Relaxed structures from a DFT study of a C vacancy near the interface of SiO2 on the polar faces of 4H-SiC

They can include metastable forms and reference structures, such as a clean host or a free molecule. Learned potentials proposed many of the starting structures, and made any amorphous part.

A periodic cell (C90H8O63Si120, charge +1, net moment 1 μB), relaxed in r2SCAN:
281
Lattice="11.0972 0 0 -0.4268 11.089 0 -0.8096 0.6209 25.9901" pbc="T T T"
C 4.061 4.649 0.493
C 4.932 1.647 0.633
C 3.171 7.638 0.621
C 7.961 1.052 0.724
C 1.884 2.393 0.746
C 0.971 5.312 0.719
C 6.157 6.877 0.694
C 8.278 9.037 0.693
C 2.317 10.572 0.746
C 10.849 0.121 0.752
C 10.012 3.061 0.777
C 7.034 3.905 0.765
C 9.185 6.079 0.806
C 0.186 8.301 0.801
C 5.304 9.827 0.773
Si 3.626 2.913 1.211
Si 2.754 5.866 1.155
Si 6.596 2.189 1.326
Si 5.737 5.144 1.279
Si 7.854 7.332 1.341
Si 4.875 8.098 1.323
Si 1.899 8.832 1.333
Si 7.036 10.331 1.25
Si 4.033 11.056 1.339
Si 1.456 0.671 1.359
Si 0.604 3.589 1.369
Si 8.739 4.329 1.376
Si -0.224 6.596 1.426
Si 9.983 9.51 1.366
Si 9.633 1.374 1.482
C 3.62 2.916 3.145
C 2.75 5.857 3.118
C 1.466 0.677 3.246
C 6.598 2.169 3.219
C 5.728 5.127 3.186
C 7.876 7.33 3.229
C 4.875 8.089 3.218
C 1.91 8.82 3.234
C 7.036 10.32 3.178
C 4.037 11.054 3.227
C 9.603 1.396 3.323
C 0.618 3.618 3.254
C 8.737 4.369 3.253
C -0.219 6.583 3.284
C 10 9.531 3.254
Si 6.18 0.446 3.822
Si 3.179 1.2 3.816
Si 5.31 3.402 3.822
Si 2.338 4.14 3.804
Si 7.439 5.605 3.843
Si 4.446 6.354 3.814
Si 1.499 7.084 3.844
Si 6.592 8.581 3.826
Si 0.211 1.904 3.91
Si 8.304 2.645 3.873
Si 10.447 4.854 3.881
Si 9.582 7.813 3.88
Si 3.61 9.331 3.856
Si 0.617 10.037 3.87
Si 8.725 10.759 3.889
C 6.194 0.443 5.723
C 3.168 1.208 5.726
C 5.314 3.393 5.731
C 2.339 4.141 5.722
C 7.442 5.604 5.74
C 4.45 6.36 5.726
C 1.498 7.089 5.747
C 6.587 8.574 5.734
C 0.205 1.897 5.793
C 8.308 2.643 5.76
C 10.447 4.857 5.765
C 9.584 7.813 5.768
C 3.614 9.349 5.795
C 0.62 10.037 5.773
C 8.717 10.758 5.779
Si 4.055 11.12 6.294
Si 1.487 0.668 6.394
Si 9.582 1.398 6.38
Si 6.6 2.16 6.352
Si 3.609 2.918 6.36
Si 0.64 3.632 6.375
Si 8.732 4.37 6.366
Si 5.729 5.124 6.351
Si 2.76 5.854 6.377
Si -0.215 6.585 6.368
Si 7.863 7.333 6.358
Si 4.886 8.081 6.37
Si 1.904 8.812 6.39
Si 10.005 9.535 6.394
Si 7.005 10.282 6.388
C 6.594 2.121 8.239
C 8.729 4.354 8.246
C 5.723 5.109 8.24
C -0.215 6.576 8.248
C 7.854 7.332 8.239
C 1.543 0.646 8.292
C 9.588 1.379 8.256
C 3.604 2.882 8.263
C 0.644 3.615 8.257
C 2.752 5.827 8.279
C 4.867 8.051 8.268
C 1.906 8.778 8.283
C 9.996 9.534 8.284
C 6.945 10.29 8.289
Si 6.993 3.862 8.839
Si 9.159 6.11 8.833
Si 7.877 0.909 8.921
Si 4.893 1.687 8.881
Si 1.911 2.392 8.928
Si 10.038 3.1 8.854
Si 4.035 4.607 8.922
Si 1.046 5.335 8.917
Si 6.165 6.822 8.9
Si 3.177 7.539 8.931
Si 0.18 8.29 8.914
Si 8.271 9.041 8.915
Si -0.649 11.25 8.917
Si 5.265 9.724 8.998
Si 2.342 10.451 8.987
C 10.047 3.085 10.715
C 6.979 3.835 10.686
C 9.155 6.11 10.681
C 7.878 0.908 10.826
C 4.872 1.612 10.822
C 1.902 2.396 10.83
C 4.035 4.592 10.825
C 1.046 5.331 10.826
C 6.16 6.816 10.794
C 3.187 7.55 10.834
C 0.187 8.283 10.801
C 8.289 9.037 10.805
C 2.321 10.503 10.842
C -0.667 11.263 10.804
C 5.306 9.761 10.867
Si 8.728 4.344 11.112
Si 1.463 0.67 11.431
Si 6.605 2.146 11.444
Si 5.767 5.077 11.402
Si -0.265 6.547 11.414
Si 7.876 7.288 11.407
Si 1.887 8.77 11.45
Si 10.01 9.532 11.413
Si 9.586 1.417 11.464
Si 3.592 2.883 11.495
Si 0.597 3.611 11.468
Si 2.757 5.824 11.471
Si 4.893 8.031 11.497
Si 7.025 10.27 11.465
Si 4.018 10.98 11.508
C 8.732 4.327 12.835
C 1.471 0.666 13.28
C 5.809 5.066 13.278
C -0.292 6.52 13.314
C 7.895 7.259 13.3
C 1.871 8.779 13.316
C 10.011 9.547 13.279
C 7.017 10.269 13.346
C 9.579 1.44 13.439
C 6.608 2.16 13.376
C 0.559 3.613 13.419
C 2.778 5.843 13.372
C 4.913 8.038 13.428
C 4.015 10.969 13.415
C 3.581 2.902 13.456
Si 7.629 5.424 13.815
Si 8.347 2.866 13.89
Si 10.187 4.778 13.868
Si 4.549 6.28 13.945
Si 1.413 7.053 13.921
Si 9.59 7.804 13.87
Si 0.612 10.034 13.908
Si 6.164 0.418 13.983
Si 3.158 1.136 13.979
Si 0.22 1.863 14.012
Si 5.342 3.398 13.97
Si 6.659 8.514 13.988
Si 8.726 10.767 13.951
Si 2.242 4.18 14.056
Si 3.55 9.2 14.058
C 8.707 4.389 15.162
H 1.252 7.124 15.367
O 9.534 7.941 15.498
O 6.052 0.434 15.594
O 2.954 1.022 15.607
O 5.504 3.603 15.599
O 4.793 6.142 15.569
O 6.987 8.558 15.617
O 0.668 10.207 15.55
O 8.733 10.514 15.58
O 0.428 1.653 15.668
O 1.994 4.462 15.669
O 3.321 8.931 15.67
Si 1.53 0.539 16.245
H 8.685 4.426 16.248
Si 8.485 9.005 16.158
Si 5.184 4.889 16.539
H 10.403 1.759 17.119
Si 2.396 5.114 17.114
O 2.444 6.731 17.103
Si 3.076 8.23 17.135
Si 6.218 0.742 17.162
O 7.445 1.78 17.317
O 3.876 4.543 17.419
O 6.277 5.258 17.661
O 8.757 8.961 17.721
O 4.88 1.447 17.759
O 4.542 8.166 17.796
O 1.229 11.498 17.841
O 6.079 10.395 17.869
O 10.007 1.515 17.967
O 2.084 9.092 18.078
O 1.493 4.562 18.334
Si 8.6 2.151 18.39
O 8.727 3.774 18.51
Si 5.578 9.057 18.647
O 8.953 6.481 18.7
Si 8.392 7.983 18.955
Si 1.476 10.315 18.955
O 6.779 8.056 19.052
Si 4.554 2.206 19.162
O 2.991 2.591 19.294
Si 5.887 5.027 19.263
O 5.49 3.473 19.426
Si 8.708 5.074 19.483
O 0.055 10.013 19.648
Si 1.878 3.691 19.665
H 4.836 5.927 19.726
O 8.142 1.458 19.78
O 4.85 9.544 19.989
O 7.234 5.224 20.139
O 0.526 2.984 20.21
O 2.501 10.655 20.183
O 4.966 1.151 20.306
O 9.045 8.583 20.291
O 9.809 4.868 20.64
Si 4.055 10.752 20.683
Si 10.085 9.698 20.821
O 2.428 4.654 20.879
Si 8.66 1.171 21.279
Si -0.519 3.601 21.3
O 9.246 10.993 21.308
O 9.512 2.481 21.733
O 1.051 6.711 21.749
O -0.227 9.045 22.081
O 7.346 0.931 22.215
Si 1.645 5.257 22.171
O 4.518 10.655 22.235
O 0.405 4.228 22.501
Si 0.196 7.651 22.752
Si 5.619 11.523 23.067
O 9.966 6.811 23.197
O 2.53 5.525 23.504
O 5.216 1.574 23.826
O 1.141 7.926 24.048
O 8.827 4.478 24.097
O 4.114 3.714 24.216
O 9.769 2.048 24.314
O 5.085 6.003 24.307
O 3.937 8.194 24.265
O 6.682 8.255 24.273
O 2.39 10.129 24.327
O 8.709 10.386 24.324
O 6.158 10.664 24.315
O -0.002 11.247 24.324
O 2.615 1.6 24.359
Si 9.591 5.892 24.463
Si 3.68 5.191 24.593
Si 4.073 2.217 24.735
Si 5.322 7.526 24.811
Si 2.441 8.573 24.756
Si 7.319 9.68 24.826
Si 1.498 11.332 24.889
Si 9.631 11.638 24.874
Si 8.797 3.136 25.035
O 7.446 2.153 25.318
O -0.094 5.671 25.282
O 8.558 6.786 25.351
H 0.989 3.026 25.641
H 6.256 4.519 25.66
H -0.638 8.875 25.695
H 4.461 10.453 25.67

A periodic cell (C90H8O63Si120, charge +2), relaxed in r2SCAN:
281
Lattice="11.0972 0 0 -0.4268 11.089 0 -0.8096 0.6209 25.9901" pbc="T T T"
C 4.06 4.634 0.495
C 4.929 1.634 0.636
C 3.169 7.623 0.616
C 7.959 1.039 0.724
C 1.883 2.381 0.748
C 0.969 5.3 0.715
C 6.157 6.861 0.689
C 8.275 9.024 0.691
C 2.315 10.558 0.745
C 10.848 0.11 0.752
C 10.011 3.048 0.777
C 7.031 3.889 0.768
C 9.182 6.065 0.804
C 0.181 8.287 0.793
C 5.302 9.813 0.772
Si 2.752 5.851 1.149
Si 3.624 2.9 1.208
Si 7.035 10.319 1.242
Si 6.594 2.174 1.324
Si 5.736 5.129 1.274
Si 7.853 7.319 1.334
Si 4.876 8.08 1.308
Si 1.894 8.815 1.318
Si 4.03 11.042 1.33
Si 1.455 0.659 1.354
Si 0.602 3.578 1.365
Si 8.737 4.315 1.373
Si -0.227 6.582 1.42
Si 9.98 9.497 1.357
Si 9.633 1.363 1.478
C 2.749 5.841 3.119
C 6.594 2.152 3.227
C 3.618 2.9 3.154
C 5.727 5.11 3.187
C 7.874 7.317 3.226
C 4.878 8.068 3.207
C 1.9 8.802 3.222
C 9.998 9.519 3.25
C 7.035 10.308 3.182
C 4.033 11.034 3.231
C 1.464 0.667 3.25
C 9.6 1.386 3.323
C 0.617 3.607 3.255
C 8.734 4.355 3.256
C -0.223 6.57 3.282
Si 6.179 0.43 3.813
Si 3.176 1.185 3.808
Si 5.309 3.389 3.823
Si 2.336 4.126 3.806
Si 7.437 5.593 3.84
Si 4.446 6.336 3.807
Si 1.494 7.066 3.836
Si 6.594 8.566 3.817
Si 3.602 9.294 3.816
Si 0.206 1.897 3.905
Si 8.3 2.633 3.875
Si 10.443 4.842 3.879
Si 9.581 7.801 3.874
Si 0.613 10.023 3.86
Si 8.727 10.75 3.882
C 5.312 3.382 5.738
C 2.343 4.122 5.731
C 7.441 5.594 5.741
C 4.452 6.344 5.725
C 1.493 7.072 5.744
C 6.589 8.564 5.729
C 6.176 0.419 5.753
C 3.175 1.178 5.757
C 0.201 1.895 5.79
C 8.294 2.628 5.767
C 10.443 4.847 5.766
C 9.584 7.806 5.765
C 3.602 9.291 5.756
C 0.618 10.028 5.767
C 8.719 10.754 5.774
Si 4.032 11.023 6.149
Si 1.467 0.661 6.388
Si 9.577 1.394 6.38
Si 6.585 2.152 6.365
Si 3.618 2.904 6.373
Si 0.638 3.628 6.377
Si 8.728 4.361 6.366
Si 5.731 5.115 6.352
Si 2.762 5.843 6.376
Si -0.219 6.576 6.365
Si 7.867 7.323 6.355
Si 4.895 8.058 6.356
Si 1.89 8.793 6.374
Si 10.004 9.527 6.389
Si 7.021 10.266 6.381
C 8.728 4.355 8.248
C 5.722 5.116 8.243
C -0.21 6.585 8.247
C 7.86 7.336 8.237
C 1.499 0.676 8.284
C 9.581 1.393 8.258
C 6.573 2.111 8.257
C 3.611 2.867 8.28
C 0.645 3.628 8.26
C 2.759 5.838 8.28
C 4.872 8.08 8.259
C 1.922 8.803 8.272
C 10.008 9.54 8.28
C 6.998 10.295 8.28
Si 9.163 6.114 8.836
Si 7.885 0.923 8.934
Si 1.902 2.411 8.94
Si 10.04 3.11 8.861
Si 6.996 3.872 8.85
Si 4.038 4.619 8.934
Si 1.05 5.347 8.922
Si 6.175 6.83 8.903
Si 3.186 7.556 8.933
Si 0.185 8.299 8.914
Si 8.3 9.037 8.918
Si -0.673 11.263 8.922
Si 4.906 1.748 9.003
Si 5.374 9.722 8.975
Si 2.249 10.5 8.962
C 10.051 3.099 10.72
C 6.985 3.85 10.695
C 9.161 6.124 10.683
C 7.883 0.926 10.835
C 1.907 2.415 10.837
C 4.038 4.609 10.833
C 1.05 5.346 10.828
C 6.165 6.833 10.793
C 3.193 7.567 10.829
C 0.195 8.299 10.797
C 8.296 9.049 10.805
C 5.307 9.789 10.835
C 2.337 10.528 10.809
C -0.664 11.278 10.806
C 4.881 1.65 10.879
Si 8.735 4.359 11.123
Si 1.466 0.692 11.432
Si 5.772 5.094 11.413
Si -0.259 6.562 11.419
Si 7.883 7.301 11.412
Si 1.896 8.786 11.442
Si 10.016 9.546 11.419
Si 9.593 1.434 11.477
Si 6.625 2.171 11.48
Si 3.587 2.913 11.53
Si 0.599 3.63 11.478
Si 2.759 5.842 11.478
Si 4.896 8.048 11.492
Si 7.036 10.289 11.467
Si 4.024 11 11.512
C 8.737 4.341 12.844
C 1.479 0.679 13.276
C 5.815 5.083 13.283
C -0.286 6.538 13.315
C 7.9 7.274 13.3
C 1.878 8.802 13.305
C 10.016 9.562 13.28
C 7.019 10.283 13.342
C 9.586 1.455 13.445
C 6.619 2.179 13.397
C 0.564 3.629 13.422
C 2.783 5.862 13.375
C 4.919 8.058 13.418
C 4.02 10.982 13.41
C 3.583 2.923 13.475
Si 7.636 5.441 13.824
Si 8.358 2.884 13.91
Si 10.194 4.796 13.876
Si 4.554 6.299 13.949
Si 1.419 7.076 13.921
Si 9.595 7.819 13.875
Si 0.616 10.049 13.909
Si 6.17 0.431 13.991
Si 3.163 1.149 13.985
Si 0.228 1.878 14.016
Si 5.348 3.418 13.988
Si 6.664 8.528 13.989
Si 8.731 10.78 13.956
Si 2.241 4.201 14.07
Si 3.555 9.215 14.059
C 8.717 4.411 15.172
H 1.258 7.16 15.365
O 9.535 7.955 15.5
O 0.67 10.22 15.547
O 6.046 0.436 15.597
O 2.961 1.024 15.608
O 5.512 3.63 15.611
O 4.799 6.166 15.569
O 6.987 8.57 15.613
O 8.731 10.524 15.58
O 0.441 1.668 15.666
O 1.981 4.486 15.675
O 3.322 8.939 15.664
Si 8.484 9.015 16.165
Si 1.534 0.549 16.252
H 8.696 4.451 16.258
Si 5.184 4.917 16.551
H 10.417 1.796 17.14
Si 2.389 5.133 17.124
O 2.436 6.749 17.099
Si 3.076 8.244 17.137
Si 6.221 0.746 17.169
O 7.452 1.78 17.31
O 3.87 4.565 17.417
O 6.273 5.285 17.673
O 8.754 8.967 17.726
O 4.885 1.453 17.762
O 4.544 8.173 17.79
O 1.226 11.51 17.845
O 6.082 10.397 17.868
O 10.01 1.525 17.973
O 2.087 9.112 18.074
O 1.489 4.574 18.341
Si 8.598 2.157 18.393
O 8.719 3.78 18.509
Si 5.577 9.061 18.649
O 8.951 6.485 18.699
Si 8.389 7.985 18.96
Si 1.473 10.326 18.961
O 6.777 8.06 19.055
Si 4.556 2.214 19.164
O 2.992 2.599 19.286
Si 5.887 5.039 19.277
O 5.491 3.482 19.422
Si 8.707 5.079 19.485
O 0.052 10.016 19.648
Si 1.878 3.694 19.667
H 4.833 5.932 19.746
O 8.138 1.459 19.78
O 4.842 9.552 19.985
O 7.237 5.23 20.148
O 0.528 2.984 20.211
O 2.496 10.666 20.188
O 4.965 1.16 20.31
O 9.043 8.586 20.295
O 9.812 4.87 20.637
Si 4.051 10.76 20.683
Si 10.084 9.701 20.822
O 2.43 4.652 20.884
Si 8.659 1.173 21.278
Si -0.52 3.602 21.298
O 9.247 10.996 21.311
O 9.508 2.484 21.733
O 1.051 6.71 21.749
O -0.229 9.045 22.082
O 7.348 0.929 22.22
Si 1.642 5.256 22.171
O 4.516 10.655 22.234
O 0.402 4.228 22.503
Si 0.191 7.649 22.747
Si 5.62 11.517 23.064
O 9.963 6.806 23.197
O 2.525 5.523 23.508
O 5.221 1.565 23.836
O 1.133 7.92 24.049
O 8.823 4.468 24.099
O 4.107 3.703 24.218
O 9.769 2.037 24.314
O 5.086 5.985 24.309
O 3.937 8.179 24.262
O 6.684 8.241 24.272
O 2.396 10.118 24.33
O 8.709 10.373 24.327
O 6.156 10.652 24.315
O -0.003 11.232 24.325
O 2.613 1.589 24.362
Si 9.59 5.883 24.457
Si 3.677 5.18 24.588
Si 4.071 2.205 24.731
Si 2.44 8.559 24.746
Si 5.324 7.511 24.802
Si 7.316 9.668 24.82
Si 1.498 11.318 24.883
Si 9.63 11.626 24.868
Si 8.796 3.125 25.03
O 7.445 2.14 25.321
O -0.096 5.656 25.281
O 8.558 6.774 25.351
H 0.99 3.015 25.642
H 6.253 4.499 25.663
H -0.648 8.858 25.688
H 4.461 10.444 25.669

A periodic cell (C90H8O63Si120, charge -2), relaxed in r2SCAN:
281
Lattice="11.0972 0 0 -0.4268 11.089 0 -0.8096 0.6209 25.9901" pbc="T T T"
C 4.064 4.663 0.491
C 4.935 1.659 0.626
C 3.175 7.652 0.624
C 10.848 0.131 0.743
C 7.962 1.064 0.717
C 1.886 2.406 0.739
C 0.977 5.325 0.724
C 6.161 6.889 0.694
C 8.285 9.044 0.686
C 2.319 10.584 0.74
C 10.016 3.076 0.77
C 7.038 3.92 0.759
C 9.19 6.091 0.808
C 0.192 8.312 0.798
C 5.307 9.838 0.766
Si 3.626 2.924 1.224
Si 2.758 5.88 1.176
Si 6.6 2.204 1.332
Si 5.741 5.155 1.295
Si 4.881 8.114 1.34
Si 7.039 10.339 1.259
Si 1.457 0.684 1.364
Si 0.609 3.601 1.38
Si 8.741 4.343 1.386
Si -0.218 6.609 1.438
Si 7.859 7.343 1.353
Si 1.903 8.846 1.35
Si 9.99 9.52 1.375
Si 4.038 11.067 1.351
Si 9.633 1.386 1.484
C 3.621 2.931 3.132
C 2.756 5.875 3.12
C 1.461 0.689 3.229
C 6.6 2.183 3.203
C 0.62 3.633 3.249
C 8.741 4.382 3.25
C 5.729 5.139 3.187
C 7.881 7.341 3.228
C 4.881 8.105 3.218
C 1.918 8.838 3.233
C 10.007 9.541 3.249
C 7.046 10.328 3.161
C 4.04 11.07 3.215
C 9.604 1.409 3.311
C -0.212 6.598 3.286
Si 6.189 0.455 3.832
Si 3.176 1.211 3.828
Si 5.31 3.407 3.837
Si 2.343 4.154 3.82
Si 4.453 6.373 3.836
Si 6.598 8.596 3.839
Si 0.212 1.917 3.915
Si 8.301 2.655 3.882
Si 10.449 4.868 3.895
Si 7.44 5.615 3.856
Si 1.507 7.106 3.865
Si 9.587 7.827 3.892
Si 3.619 9.357 3.889
Si 0.625 10.053 3.882
Si 8.731 10.772 3.894
C 6.22 0.442 5.68
C 3.151 1.222 5.684
C 8.306 2.655 5.748
C 5.309 3.392 5.727
C 2.339 4.163 5.716
C 7.441 5.61 5.74
C 4.459 6.381 5.735
C 6.6 8.585 5.732
C 0.198 1.921 5.782
C 10.444 4.876 5.767
C 1.507 7.116 5.758
C 9.588 7.825 5.768
C 3.63 9.38 5.79
C 0.628 10.054 5.77
C 8.738 10.77 5.767
Si 1.484 0.695 6.405
Si 9.578 1.415 6.386
Si 6.595 2.138 6.373
Si 3.596 2.903 6.384
Si 0.642 3.651 6.382
Si 8.726 4.371 6.377
Si 5.723 5.119 6.363
Si 2.768 5.869 6.393
Si -0.206 6.604 6.381
Si 7.865 7.34 6.368
Si 4.889 8.122 6.398
Si 1.937 8.854 6.418
Si 10.022 9.549 6.405
Si 7.025 10.299 6.396
Si 4.074 11.179 6.414
C 6.544 2.046 8.222
C 3.589 2.811 8.244
C 8.706 4.342 8.249
C 5.714 5.1 8.239
C 7.863 7.322 8.241
C 1.408 0.692 8.288
C 9.564 1.397 8.254
C 0.629 3.645 8.257
C 2.772 5.845 8.289
C -0.207 6.598 8.254
C 4.895 8.127 8.286
C 1.953 8.859 8.302
C 10.031 9.529 8.286
C 7.09 10.259 8.281
Si 4.73 1.024 8.658
Si 10.028 3.104 8.844
Si 6.934 3.778 8.821
Si 9.157 6.099 8.827
Si 7.858 0.911 8.893
Si 1.904 2.396 8.902
Si 4.031 4.524 8.898
Si 1.058 5.352 8.907
Si 6.152 6.838 8.893
Si 3.208 7.596 8.928
Si 0.233 8.326 8.909
Si 8.32 9.032 8.904
Si -0.686 11.271 8.906
Si 5.359 9.913 8.987
Si 2.354 10.664 8.982
C 10.041 3.077 10.711
C 6.964 3.804 10.68
C 9.153 6.092 10.68
C 7.869 0.892 10.821
C 1.892 2.383 10.825
C 4.03 4.565 10.816
C 1.046 5.325 10.822
C 6.161 6.797 10.795
C 3.193 7.551 10.841
C 0.19 8.275 10.804
C 8.299 9.02 10.808
C -0.682 11.257 10.808
C 4.853 1.563 10.89
C 5.328 9.74 10.901
C 2.29 10.495 10.88
Si 8.707 4.322 11.094
Si 1.456 0.655 11.432
Si 9.568 1.405 11.445
Si 6.552 2.102 11.413
Si 0.6 3.597 11.448
Si 5.758 5.051 11.378
Si 2.767 5.812 11.446
Si -0.265 6.54 11.396
Si 7.875 7.276 11.391
Si 1.886 8.778 11.445
Si 10.011 9.525 11.404
Si 3.611 2.828 11.46
Si 4.908 8.032 11.484
Si 7.022 10.253 11.46
Si 4.013 10.966 11.513
C 8.722 4.312 12.824
C 1.461 0.659 13.299
C 5.803 5.048 13.276
C -0.295 6.508 13.307
C 7.893 7.246 13.3
C 1.868 8.759 13.332
C 10.011 9.536 13.285
C 9.574 1.432 13.441
C 6.609 2.142 13.386
C 0.554 3.603 13.418
C 2.776 5.826 13.365
C 4.912 8.018 13.443
C 7.024 10.256 13.359
C 3.57 2.889 13.469
C 4.007 10.937 13.455
Si 10.181 4.766 13.849
Si 7.622 5.41 13.8
Si 8.334 2.849 13.877
Si 4.544 6.263 13.93
Si 1.413 7.034 13.909
Si 9.59 7.79 13.857
Si 0.613 10.02 13.905
Si 8.725 10.76 13.944
Si 6.159 0.401 13.975
Si 3.158 1.123 13.978
Si 0.211 1.856 14.005
Si 5.334 3.373 13.954
Si 2.246 4.159 14.037
Si 6.655 8.502 13.981
Si 3.549 9.184 14.058
C 8.708 4.382 15.15
H 1.254 7.079 15.361
O 9.538 7.924 15.498
O 6.067 0.408 15.604
O 2.946 1.023 15.621
O 5.501 3.579 15.602
O 4.768 6.119 15.573
O 6.989 8.544 15.625
O 0.665 10.191 15.562
O 8.742 10.506 15.587
O 0.406 1.642 15.684
O 1.998 4.449 15.671
O 3.317 8.909 15.688
Si 8.49 8.993 16.138
Si 1.522 0.532 16.23
H 8.691 4.427 16.236
Si 5.176 4.865 16.52
H 10.386 1.706 17.077
Si 2.401 5.095 17.101
O 2.444 6.712 17.142
Si 3.072 8.211 17.133
Si 6.211 0.737 17.153
O 7.432 1.78 17.335
O 3.879 4.526 17.435
O 6.27 5.239 17.656
O 8.758 8.953 17.714
O 4.875 1.451 17.757
O 4.534 8.155 17.819
O 1.227 11.487 17.839
O 6.062 10.404 17.904
O 10.01 1.522 17.953
O 2.084 9.07 18.098
O 1.495 4.545 18.332
Si 8.603 2.146 18.382
O 8.728 3.768 18.526
O 8.949 6.477 18.71
Si 5.571 9.052 18.654
Si 8.391 7.985 18.944
Si 1.478 10.309 18.944
O 6.78 8.058 19.062
Si 4.551 2.199 19.158
Si 5.875 5.019 19.248
O 2.988 2.577 19.318
O 5.479 3.468 19.448
Si 8.697 5.071 19.486
Si 1.877 3.688 19.663
H 4.83 5.923 19.719
O 0.059 10.016 19.655
O 8.158 1.454 19.78
O 4.85 9.524 20.011
O 7.22 5.221 20.134
O 0.521 2.988 20.214
O 2.503 10.652 20.18
O 4.974 1.138 20.295
O 9.047 8.582 20.285
O 9.794 4.868 20.65
Si 4.056 10.745 20.684
Si 10.088 9.694 20.82
O 2.425 4.653 20.879
Si 8.662 1.168 21.28
Si -0.522 3.605 21.304
O 9.246 10.987 21.31
O 9.514 2.478 21.732
O 1.049 6.709 21.748
O -0.226 9.039 22.078
O 7.341 0.935 22.204
Si 1.649 5.259 22.176
O 4.516 10.664 22.237
O 0.406 4.23 22.5
Si 0.201 7.651 22.761
Si 5.616 11.535 23.072
O 9.968 6.814 23.197
O 2.534 5.528 23.5
O 5.212 1.594 23.811
O 1.156 7.929 24.041
O 8.842 4.484 24.085
O 4.111 3.726 24.208
O 2.623 1.603 24.346
O 9.771 2.058 24.307
O 5.079 6.02 24.295
O 3.938 8.209 24.263
O 6.675 8.272 24.263
O 2.377 10.135 24.316
O 8.707 10.402 24.31
O 6.163 10.676 24.309
O -0.001 11.264 24.314
Si 9.594 5.9 24.474
Si 3.682 5.201 24.608
Si 4.073 2.23 24.744
Si 5.322 7.539 24.822
Si 2.445 8.586 24.772
Si 7.322 9.69 24.834
Si 1.498 11.342 24.896
Si 9.633 11.649 24.879
Si 8.803 3.147 25.04
O 7.448 2.168 25.302
O -0.087 5.697 25.278
O 8.549 6.788 25.345
H 0.989 3.043 25.635
H 6.263 4.541 25.655
H -0.631 8.885 25.693
H 4.461 10.46 25.664
